Relaxed structures from a DFT study of P on In's site near the interface of Al2O3 on In-terminated InP(001)

They can include metastable forms and reference structures, such as a clean host or a free molecule. Learned potentials proposed many of the starting structures, and made any amorphous part.

A periodic cell (Al58H2In55O98P49), relaxed in HSE06:
262
Lattice="11.8136 0 0 0 11.8136 0 0.3338 0.4991 31.6408" pbc="T T T"
In 6.436 5.744 0.019
In 0.525 0.13 0.102
O 7.877 10.823 0.142
In 8.973 3.076 0.154
In 2.755 3.348 0.249
In 11.486 6.333 0.184
In 6.074 0.033 0.469
In 8.935 9.236 0.947
In 2.946 9.089 1.002
P 4.523 4.776 1.552
P 7.414 1.793 1.699
P 10.285 4.665 1.688
P 1.551 1.734 1.821
P 1.358 7.427 1.844
P 7.316 7.498 1.772
P 10.65 10.798 1.865
P 4.542 10.645 2.05
In 5.903 3.297 3.133
In 8.974 0.335 3.194
In 11.825 3.22 3.171
In 3.067 6.093 3.21
In 8.852 6.108 3.246
In 0.059 9.134 3.311
In 2.977 0.355 3.382
In 5.982 9.005 3.363
P 7.51 10.595 4.649
P 4.545 1.808 4.715
P 10.374 1.803 4.723
P 1.548 4.644 4.657
P 7.383 4.665 4.715
P 10.363 7.609 4.683
P 4.424 7.604 4.76
P 1.555 10.589 4.773
In 6.013 0.257 6.124
In 0.082 6.157 6.12
In 11.848 0.283 6.166
In 3.012 3.22 6.183
In 8.889 3.235 6.193
In 5.953 6.155 6.201
In 3.014 9.13 6.238
In 8.935 9.12 6.166
P 1.535 1.741 7.634
P 7.439 1.73 7.64
P 10.406 4.712 7.609
P 1.515 7.635 7.634
P 7.439 7.662 7.628
P 4.527 10.626 7.623
P 10.391 10.605 7.634
P 4.475 4.689 7.657
In 3.031 0.273 9.092
In 8.921 0.268 9.108
In 5.964 3.211 9.106
In 11.868 3.232 9.088
In 3.003 6.177 9.1
In 8.945 6.195 9.079
In 5.972 9.142 9.107
In 11.863 9.126 9.097
P 7.47 4.707 10.524
P 4.489 7.646 10.546
P 1.542 10.605 10.535
P 4.479 1.758 10.575
P 10.404 1.754 10.554
P 1.51 4.727 10.56
P 10.411 7.645 10.577
P 7.443 10.615 10.572
In 5.978 0.296 12.042
In 11.894 0.278 12.009
In 2.991 3.26 12.009
In 8.941 3.253 12.014
In 6.006 6.185 11.993
In 2.979 9.096 11.998
In 8.923 9.129 12.02
In 11.887 6.188 12.082
P 4.509 4.724 13.442
P 4.447 10.583 13.403
P 10.433 10.592 13.446
P 1.492 1.819 13.476
P 7.471 1.809 13.473
P 10.398 4.707 13.545
P 7.465 7.637 13.479
P 1.526 7.684 13.568
In 3.055 0.348 14.83
In 5.847 3.156 14.939
In 3.079 6.185 14.93
In 6.061 9.261 14.861
In 8.897 12.022 14.87
In 11.836 3.228 15.039
In 9.005 6.272 15.008
In 11.723 9.071 15.045
P 4.762 1.376 16.345
P 1.383 10.815 16.307
P 7.294 10.841 16.342
P 1.761 4.58 16.442
P 7.393 4.733 16.401
P 4.596 7.687 16.369
P 10.405 1.658 16.502
P 10.513 7.501 16.646
In 8.764 9.136 17.34
In 2.918 9.203 17.393
In 3.129 2.72 17.566
In 8.766 3.098 17.707
In 6.265 6.461 17.881
In 0.262 0.46 18.128
O 1.535 7.902 18.352
In 1.317 5.888 18.5
O 7.262 8.104 18.522
O 1.511 1.993 18.784
P 5.804 11.747 18.991
O 4.322 3.233 19.212
O 2.673 10.081 19.348
O 8.688 10.111 19.281
H 8.662 3.056 19.417
O 7.096 0.623 19.479
O 3.191 5.918 19.711
Al 1.289 8.864 19.786
O 4.489 0.507 19.93
O 5.909 5.832 19.901
Al 7.253 9.197 19.893
O 0.657 4.527 19.959
Al 4.493 4.765 20.002
O 5.683 10.245 19.983
O 11.433 11.79 20.049
O 11.45 9.331 20.065
Al 1.093 2.84 20.268
Al 10.079 10.571 20.294
Al 3.887 10.685 20.463
Al 4.358 2.253 20.842
O 11.878 6.991 20.767
Al 7.801 1.291 21.039
O 11.365 2.416 21.046
O 2.324 8.331 21.147
O 6.21 2.25 21.192
Al 3.006 6.755 21.246
O 9.405 0.386 21.333
O 2.528 2.829 21.294
Al 0.381 5.462 21.431
O 7.14 8.141 21.354
Al 6.137 6.647 21.506
Al 10.96 8.308 21.546
O 4.601 4.026 21.605
O 9.513 9.472 21.58
Al 11.303 0.726 21.769
O 8.499 2.981 21.776
O 4.496 6.842 22.147
O 3.138 10.619 22.085
Al 10.221 3.199 22.186
Al 6.782 3.624 22.217
O 2.049 5.58 22.194
O 7.197 11.953 22.304
O 4.216 1.166 22.412
O 10.844 4.849 22.405
O 6.874 5.399 22.547
O 1.164 0.845 22.593
Al 2.996 4.021 22.639
O 9.831 7.347 22.652
Al 8.436 8.516 22.681
O 0.304 9.043 22.734
Al 2.104 9.217 22.687
Al 5.857 1.056 22.969
Al 8.888 11.501 23.056
Al 2.786 12.117 23.066
O 10.78 11.424 23.185
O 10.908 2.288 23.522
O 6.454 2.654 23.663
Al 10.179 5.984 23.674
O 1.544 3.676 23.811
O 2.839 8.053 23.819
O 4.088 4.694 23.928
O 8.505 9.939 23.853
Al 0.931 2.003 23.986
Al 3.761 6.505 24.043
O 7.561 7.682 24.028
Al 11.722 10.22 24.011
O 8.769 1.07 24.232
Al 7.129 6.009 24.269
O 1.742 10.299 24.281
O 8.849 5.172 24.464
O 2.729 1.183 24.606
O 11.65 6.315 24.622
O 6.055 0.435 24.703
Al 7.276 1.699 24.889
Al 1.115 5.066 24.905
O 5.279 6.841 24.861
Al 10.214 1.64 25.181
Al 2.349 8.933 25.282
Al 8.13 8.939 25.297
Al 4.986 4.462 25.423
O 6.711 4.742 25.438
O 2.546 5.927 25.414
O 10.944 9.56 25.44
O 11.997 1.387 25.455
O 6.318 9.557 25.601
O 9.397 7.576 25.771
Al 8.447 4.132 25.936
Al 11.308 7.746 25.894
O 10.15 3.326 26.028
Al 3.642 1.344 26.124
Al 5.368 8.153 26.067
O 4.572 2.902 26.182
Al 6.036 11.209 26.154
O 7.779 2.5 26.304
O 1.19 8.288 26.406
O 3.685 8.719 26.381
O 0.99 4.261 26.49
O 9.678 0.467 26.563
O 4.519 11.774 26.826
O 8.542 9.72 26.899
Al 10.223 10.514 26.918
Al 0.707 0.963 27.043
O 4.454 5.286 27.015
Al 2.573 5.065 27.174
O 11.047 6.526 27.225
Al 11.366 3.587 27.29
Al 9.284 6.645 27.262
O 6.522 7.438 27.253
O 12.024 11.16 27.267
O 2.346 1.415 27.357
O 8.589 5.057 27.468
O 6.897 12.092 27.467
Al 8.381 1.299 27.667
Al 2.555 8.064 27.774
Al 4.767 3.624 27.935
O 11.499 1.99 28.081
O 1.885 6.408 28.133
Al 5.517 6.314 28.275
Al 7.621 8.864 28.263
O 3.03 3.778 28.395
O 10.768 9.436 28.443
O 4.117 7.519 28.55
Al 12.045 6.13 28.588
O 6.04 9.676 28.603
Al 5.344 12.158 28.594
O 4.846 2.063 28.679
O 6.109 4.622 28.667
O 8.806 7.485 28.675
O 8.509 2.697 28.811
Al 0.377 10.358 28.8
Al 7.837 4.271 28.944
O 11.637 4.43 28.858
O 1.967 9.511 28.867
Al 3.027 1.912 28.987
O 9.186 12.154 29.107
O 3.65 11.943 29.387
Al 10.656 1.219 29.468
Al 5.139 8.546 29.562
Al 9.971 8.411 29.695
O 11.443 7.123 29.828
O 8.432 9.554 29.76
O 6.092 7.095 29.932
O 11.783 11.704 29.927
Al 2.99 10.489 29.987
Al 8.019 11.213 30.034
O 6.414 12.009 30.065
O 1.697 2.144 30.171
Al 0.547 3.497 30.216
O 8.088 4.86 30.64
O 4.144 9.358 30.712
O 10.884 2.498 30.754
H 4.238 3.051 30.852
O 1.272 4.748 31.215
O 10.349 8.465 31.437
O 2.09 10.816 31.448

A periodic cell (Al58H2In55O98P49, charge -1, net moment 1 μB), relaxed in HSE06:
262
Lattice="11.8136 0 0 0 11.8136 0 0.3338 0.4991 31.6408" pbc="T T T"
In 6.443 5.682 0.026
In 0.501 0.126 0.072
O 7.859 10.816 0.085
In 8.996 3.046 0.158
In 2.752 3.293 0.228
In 11.49 6.311 0.184
In 6.068 0.037 0.408
In 8.911 9.223 0.885
In 2.933 9.107 1
P 4.514 4.732 1.566
P 7.415 1.767 1.701
P 10.291 4.647 1.702
P 1.534 1.706 1.822
P 1.359 7.426 1.848
P 7.318 7.476 1.769
P 10.627 10.769 1.857
P 4.556 10.649 2.039
In 8.965 0.305 3.209
In 11.827 3.2 3.189
In 5.902 3.265 3.154
In 3.063 6.078 3.217
In 8.85 6.096 3.261
In 0.038 9.117 3.322
In 2.974 0.335 3.387
In 5.981 8.993 3.359
P 4.531 1.786 4.748
P 10.366 1.783 4.743
P 1.54 4.635 4.683
P 7.379 4.648 4.74
P 10.355 7.591 4.72
P 7.497 10.576 4.681
P 4.421 7.595 4.771
P 1.545 10.572 4.792
In 5.996 0.232 6.171
In 11.84 0.268 6.2
In 3 3.208 6.22
In 8.887 3.216 6.229
In 0.07 6.136 6.169
In 5.941 6.143 6.229
In 8.92 9.103 6.208
In 3.004 9.111 6.267
P 1.518 1.731 7.68
P 7.431 1.712 7.682
P 4.461 4.682 7.698
P 10.391 4.692 7.671
P 1.51 7.618 7.682
P 7.419 7.647 7.677
P 4.511 10.598 7.68
P 10.377 10.594 7.676
In 3.012 0.26 9.148
In 8.915 6.177 9.146
In 11.849 9.112 9.146
In 8.904 0.249 9.173
In 5.958 3.204 9.15
In 11.856 3.211 9.167
In 2.993 6.162 9.171
In 5.955 9.114 9.188
P 4.479 1.747 10.618
P 10.372 1.74 10.636
P 1.507 4.709 10.64
P 7.428 4.702 10.603
P 4.478 7.614 10.648
P 10.388 7.64 10.626
P 1.513 10.599 10.594
P 7.426 10.598 10.651
In 11.856 0.248 12.105
In 5.964 0.302 12.121
In 3.015 3.241 12.088
In 8.904 3.254 12.103
In 5.967 6.139 12.148
In 11.85 6.179 12.145
In 2.957 9.1 12.068
In 8.906 9.102 12.113
P 1.497 1.805 13.518
P 4.443 10.582 13.476
P 7.447 1.799 13.578
P 4.488 4.65 13.632
P 10.373 4.705 13.613
P 7.476 7.598 13.594
P 1.497 7.677 13.614
P 10.381 10.576 13.562
In 2.938 0.241 14.89
In 6.043 9.234 14.946
In 8.933 0.285 15.037
In 3.006 6.185 15.046
In 11.854 3.229 15.093
In 11.742 9.069 15.128
In 6.002 3.205 15.167
In 8.927 6.144 15.17
P 4.588 7.667 16.411
P 1.377 10.75 16.397
P 7.213 10.91 16.384
P 4.435 1.56 16.476
P 1.467 4.815 16.542
P 10.438 1.724 16.55
P 7.455 4.66 16.678
P 10.383 7.58 16.749
In 2.965 9.176 17.512
In 8.651 9.265 17.54
In 2.896 3.105 17.661
In 6.268 6.508 17.956
In 0.247 0.502 18.143
P 4.952 11.95 18.136
In 9.085 3.2 18.174
In 0.275 6.202 18.445
O 1.456 7.921 18.378
O 7.17 8.204 18.601
O 1.469 2.059 18.79
H 10.071 4.559 18.755
O 4.364 3.315 19.13
O 8.328 1.687 19.196
O 2.565 10.131 19.374
O 8.545 10.229 19.437
O 4.215 0.594 19.558
O 3.423 6.001 19.667
Al 1.242 8.943 19.776
O 0.734 4.618 19.91
Al 4.611 4.811 19.985
O 6.088 5.8 19.954
Al 7.027 9.314 19.998
O 11.361 9.331 20.038
O 11.503 11.779 20.057
O 5.429 9.966 20.201
Al 1.101 2.932 20.26
Al 10.047 10.655 20.339
Al 3.89 10.695 20.42
O 11.67 6.946 20.637
Al 4.408 2.249 20.679
Al 8.044 1.444 20.877
O 6.271 2.147 21.02
O 11.392 2.471 21.027
Al 3.089 6.804 21.133
O 2.217 8.295 21.136
O 2.592 2.899 21.236
O 9.564 0.427 21.387
Al 0.437 5.507 21.386
O 7.195 8.161 21.404
Al 6.194 6.685 21.529
Al 10.906 8.339 21.529
O 4.757 3.971 21.557
O 8.531 3.087 21.745
O 9.539 9.576 21.683
Al 11.356 0.767 21.77
O 3.058 10.625 22.046
O 4.293 1.048 22.149
Al 6.709 3.628 22.078
O 2.106 5.639 22.125
O 4.531 6.888 22.149
O 7.341 11.942 22.074
Al 10.249 3.256 22.165
O 10.927 4.887 22.405
O 1.208 0.912 22.531
O 6.904 5.396 22.537
Al 3.04 4.061 22.578
Al 5.967 1.01 22.7
O 9.819 7.369 22.661
Al 8.428 8.546 22.708
O 0.28 9.016 22.72
Al 2.083 9.216 22.673
Al 2.837 0.361 22.929
Al 8.945 11.469 22.996
O 10.846 11.463 23.268
O 10.946 2.319 23.488
O 6.445 2.608 23.499
Al 10.23 5.999 23.652
O 1.576 3.711 23.756
O 4.114 4.73 23.846
O 2.841 8.062 23.811
Al 0.974 2.034 23.94
Al 3.778 6.534 23.938
O 8.485 9.953 23.896
Al 11.724 10.185 24.023
O 8.788 1.072 24.149
O 7.55 7.66 24.052
Al 7.258 5.947 24.215
O 1.71 10.258 24.306
O 8.924 5.142 24.446
O 2.808 1.248 24.471
O 6.106 12.195 24.518
O 11.683 6.334 24.623
Al 7.271 1.699 24.738
Al 1.142 5.068 24.878
O 5.219 6.77 24.921
Al 10.246 1.595 25.094
Al 2.348 8.913 25.286
Al 8.121 8.919 25.313
O 12.044 1.398 25.411
Al 4.982 4.654 25.395
O 6.745 4.742 25.401
O 2.583 5.892 25.405
O 10.942 9.519 25.451
O 6.302 9.531 25.608
O 9.393 7.548 25.779
Al 8.461 4.084 25.908
Al 11.315 7.728 25.905
Al 3.67 1.424 26.021
O 10.148 3.27 26.009
Al 6.036 11.229 26.01
O 4.552 3.015 26.115
Al 5.357 8.122 26.075
O 7.753 2.453 26.203
O 1.198 8.262 26.424
O 3.682 8.71 26.4
O 9.698 0.433 26.493
O 0.989 4.253 26.459
O 4.542 11.837 26.698
O 8.548 9.687 26.916
Al 10.224 10.488 26.898
Al 0.727 0.944 26.992
Al 2.578 5.059 27.149
O 4.461 5.333 27.061
Al 11.374 3.553 27.25
O 11.049 6.5 27.226
O 2.367 1.427 27.27
Al 9.286 6.609 27.258
O 6.512 7.44 27.286
O 12.032 11.15 27.257
O 8.598 5.016 27.446
O 6.898 12.048 27.384
Al 8.38 1.262 27.563
Al 2.561 8.051 27.782
Al 4.777 3.637 27.879
O 11.521 1.96 28.054
O 1.895 6.386 28.136
Al 5.511 6.311 28.308
Al 7.63 8.828 28.269
O 3.035 3.765 28.368
O 10.789 9.4 28.431
Al 5.36 12.161 28.499
O 4.856 2.061 28.6
Al 12.054 6.097 28.576
O 4.114 7.532 28.593
O 8.51 2.649 28.731
O 6.121 4.607 28.665
O 8.812 7.443 28.682
O 6.086 9.665 28.679
O 11.644 4.394 28.829
Al 0.381 10.344 28.785
Al 3.039 1.902 28.908
Al 7.843 4.224 28.914
O 1.97 9.503 28.879
O 9.182 12.107 29.03
O 3.667 11.922 29.295
Al 10.636 1.191 29.414
Al 5.152 8.539 29.6
Al 9.991 8.378 29.681
O 11.449 7.076 29.829
O 8.468 9.522 29.768
O 11.761 11.682 29.917
O 6.081 7.068 29.971
Al 3.009 10.496 29.965
Al 8 11.185 29.966
O 6.418 12.037 30.001
O 1.723 2.114 30.131
Al 0.558 3.457 30.173
O 8.096 4.796 30.629
O 10.885 2.461 30.723
O 4.152 9.374 30.73
H 4.274 3.001 30.87
O 1.273 4.694 31.201
O 10.369 8.44 31.432
O 2.12 10.855 31.43

A periodic cell (Al58H2In55O98P49, charge -2), relaxed in HSE06:
262
Lattice="11.8136 0 0 0 11.8136 0 0.3338 0.4991 31.6408" pbc="T T T"
In 6.436 5.682 0.025
In 0.498 0.126 0.073
O 7.842 10.805 0.083
In 8.989 3.042 0.153
In 2.745 3.29 0.231
In 11.486 6.305 0.182
In 6.059 0.036 0.408
In 8.903 9.22 0.88
In 2.928 9.105 0.998
P 4.505 4.734 1.566
P 7.407 1.766 1.699
P 10.281 4.645 1.699
P 1.524 1.706 1.824
P 1.352 7.426 1.846
P 7.31 7.474 1.767
P 10.618 10.767 1.855
P 4.547 10.65 2.039
In 8.956 0.303 3.211
In 11.815 3.2 3.192
In 5.893 3.264 3.156
In 3.054 6.079 3.221
In 8.84 6.094 3.26
In 11.842 9.117 3.324
In 2.963 0.334 3.39
In 5.972 8.992 3.359
P 4.519 1.786 4.747
P 10.354 1.783 4.743
P 1.528 4.635 4.681
P 7.368 4.649 4.739
P 10.343 7.591 4.717
P 7.485 10.575 4.679
P 4.411 7.598 4.772
P 1.533 10.573 4.793
In 5.981 0.228 6.174
In 11.827 0.269 6.208
In 2.987 3.208 6.225
In 8.875 3.217 6.235
In 5.93 6.143 6.235
In 11.869 6.134 6.173
In 8.908 9.101 6.212
In 2.997 9.117 6.274
P 1.505 1.733 7.682
P 7.414 1.71 7.675
P 4.447 4.683 7.696
P 10.377 4.693 7.674
P 1.496 7.622 7.672
P 7.406 7.649 7.678
P 4.5 10.601 7.691
P 10.361 10.595 7.674
In 11.837 9.112 9.148
In 8.881 0.247 9.176
In 2.999 0.269 9.167
In 5.941 3.198 9.154
In 11.843 3.212 9.181
In 2.977 6.17 9.171
In 8.901 6.18 9.16
In 5.947 9.113 9.207
P 10.345 1.739 10.629
P 4.461 1.761 10.633
P 1.49 4.725 10.634
P 7.411 4.694 10.596
P 4.462 7.61 10.649
P 10.378 7.645 10.626
P 1.496 10.598 10.59
P 7.419 10.598 10.664
In 11.817 0.236 12.102
In 5.943 0.298 12.139
In 3.009 3.287 12.107
In 8.883 3.253 12.115
In 2.943 9.103 12.079
In 8.918 9.114 12.139
In 5.939 6.113 12.154
In 11.835 6.186 12.163
P 1.437 1.844 13.46
P 4.415 10.587 13.48
P 7.423 1.803 13.582
P 10.349 4.711 13.613
P 7.474 7.569 13.552
P 1.486 7.678 13.621
P 10.406 10.557 13.603
P 4.458 4.683 13.683
In 2.857 0.291 14.832
In 6.028 9.166 14.91
In 8.916 0.279 15.033
In 11.834 3.24 15.097
In 2.986 6.261 15.137
In 5.952 3.173 15.203
In 8.9 6.146 15.182
In 11.795 9.046 15.217
P 7.185 10.864 16.323
P 4.418 1.469 16.445
P 1.419 10.765 16.42
P 10.401 1.742 16.543
P 1.478 4.781 16.55
P 4.515 7.795 16.483
P 7.405 4.67 16.681
P 10.367 7.559 16.756
In 8.63 9.252 17.517
In 3.536 9.911 17.54
In 2.923 3.049 17.638
In 6.199 6.549 17.926
In 0.24 0.513 18.104
In 9.05 3.215 18.179
P 5.124 11.987 18.206
O 1.464 7.912 18.303
In 0.364 6.228 18.459
O 7.152 8.211 18.602
O 1.466 2.053 18.777
H 10.02 4.542 18.811
O 4.381 3.284 19.118
O 8.343 1.676 19.2
O 2.599 10.193 19.421
O 8.564 10.215 19.421
O 4.199 0.593 19.613
O 3.412 5.948 19.656
Al 1.319 8.957 19.651
O 0.737 4.596 19.914
O 6.08 5.797 19.932
Al 4.62 4.781 19.969
Al 7.036 9.318 19.998
O 11.429 9.326 20.039
O 11.498 11.78 20.023
O 5.442 9.983 20.228
Al 1.11 2.917 20.251
Al 10.08 10.619 20.312
Al 3.914 10.749 20.478
Al 4.409 2.204 20.661
O 11.636 6.901 20.652
Al 8.054 1.423 20.873
O 6.276 2.117 21.032
O 11.411 2.45 21.042
Al 3.081 6.793 21.095
O 2.211 8.284 21.095
O 2.601 2.88 21.23
O 9.575 0.406 21.385
Al 0.436 5.482 21.385
O 7.203 8.15 21.398
O 4.772 3.949 21.547
Al 6.196 6.676 21.504
Al 10.946 8.321 21.508
Al 11.372 0.735 21.736
O 9.565 9.545 21.657
O 8.535 3.067 21.75
Al 6.707 3.613 22.069
O 2.114 5.631 22.122
O 4.529 6.882 22.124
O 3.079 10.604 22.091
O 7.354 11.93 22.088
O 4.294 1.028 22.179
Al 10.254 3.233 22.165
O 10.936 4.859 22.417
O 1.211 0.893 22.539
O 6.908 5.387 22.521
Al 3.051 4.048 22.559
Al 2.082 9.19 22.638
Al 5.975 1.006 22.694
O 9.835 7.359 22.671
Al 8.45 8.529 22.69
O 0.289 8.99 22.736
Al 8.96 11.463 22.991
Al 2.837 12.151 22.96
O 10.858 11.451 23.263
O 10.945 2.328 23.513
O 6.453 2.604 23.501
Al 10.244 5.982 23.643
O 1.586 3.698 23.752
O 4.119 4.726 23.83
O 2.836 8.048 23.797
Al 0.966 2.027 23.933
Al 3.782 6.529 23.893
O 8.503 9.938 23.881
O 7.552 7.652 24.047
Al 11.733 10.172 24.018
O 8.799 1.057 24.159
Al 7.278 5.934 24.192
O 1.712 10.257 24.313
O 8.933 5.133 24.445
O 2.804 1.24 24.491
O 6.114 12.192 24.527
O 11.688 6.319 24.628
Al 7.281 1.693 24.733
Al 1.15 5.053 24.869
O 5.202 6.763 24.913
Al 10.25 1.596 25.099
Al 2.35 8.904 25.269
Al 8.128 8.912 25.298
O 12.047 1.4 25.419
Al 4.977 4.681 25.387
O 6.745 4.751 25.395
O 2.59 5.873 25.405
O 10.947 9.515 25.453
O 6.305 9.53 25.604
O 9.395 7.546 25.778
Al 8.457 4.084 25.906
Al 11.318 7.72 25.894
Al 3.674 1.433 26.025
O 10.141 3.266 26.026
Al 6.042 11.229 26.013
O 4.547 3.031 26.115
Al 5.356 8.118 26.057
O 7.75 2.451 26.203
O 1.203 8.254 26.417
O 3.683 8.708 26.391
O 9.702 0.433 26.506
O 0.989 4.248 26.46
O 4.55 11.846 26.708
O 8.55 9.685 26.907
Al 10.228 10.484 26.891
Al 0.734 0.944 26.994
Al 2.578 5.06 27.142
O 4.462 5.344 27.066
O 11.049 6.501 27.227
O 2.372 1.429 27.278
Al 11.377 3.549 27.25
Al 9.287 6.608 27.254
O 6.505 7.446 27.285
O 12.035 11.151 27.259
O 8.592 5.019 27.445
O 6.904 12.044 27.394
Al 8.381 1.266 27.565
Al 2.562 8.052 27.771
Al 4.777 3.646 27.874
O 11.53 1.959 28.062
O 1.898 6.387 28.135
Al 5.506 6.318 28.307
Al 7.631 8.829 28.26
O 3.035 3.771 28.371
O 10.79 9.4 28.432
Al 5.36 12.17 28.497
O 4.858 2.071 28.6
Al 12.057 6.097 28.573
O 4.111 7.541 28.596
O 8.503 2.653 28.734
O 6.118 4.614 28.669
O 8.811 7.442 28.678
O 6.094 9.671 28.688
O 11.643 4.395 28.83
Al 0.383 10.343 28.784
Al 3.041 1.911 28.911
Al 7.839 4.23 28.912
O 1.973 9.506 28.877
O 9.177 12.114 29.043
O 3.668 11.93 29.302
Al 10.638 1.186 29.414
Al 5.153 8.544 29.599
Al 9.989 8.377 29.677
O 11.451 7.076 29.827
O 8.472 9.523 29.762
O 11.762 11.679 29.919
O 6.077 7.071 29.973
Al 3.009 10.5 29.963
Al 7.989 11.183 29.961
O 6.412 12.045 30.003
O 1.726 2.118 30.137
Al 0.555 3.457 30.171
O 8.093 4.799 30.629
O 10.885 2.459 30.724
O 4.153 9.38 30.731
H 4.274 2.994 30.881
O 1.268 4.694 31.203
O 10.361 8.433 31.431
O 2.117 10.855 31.428
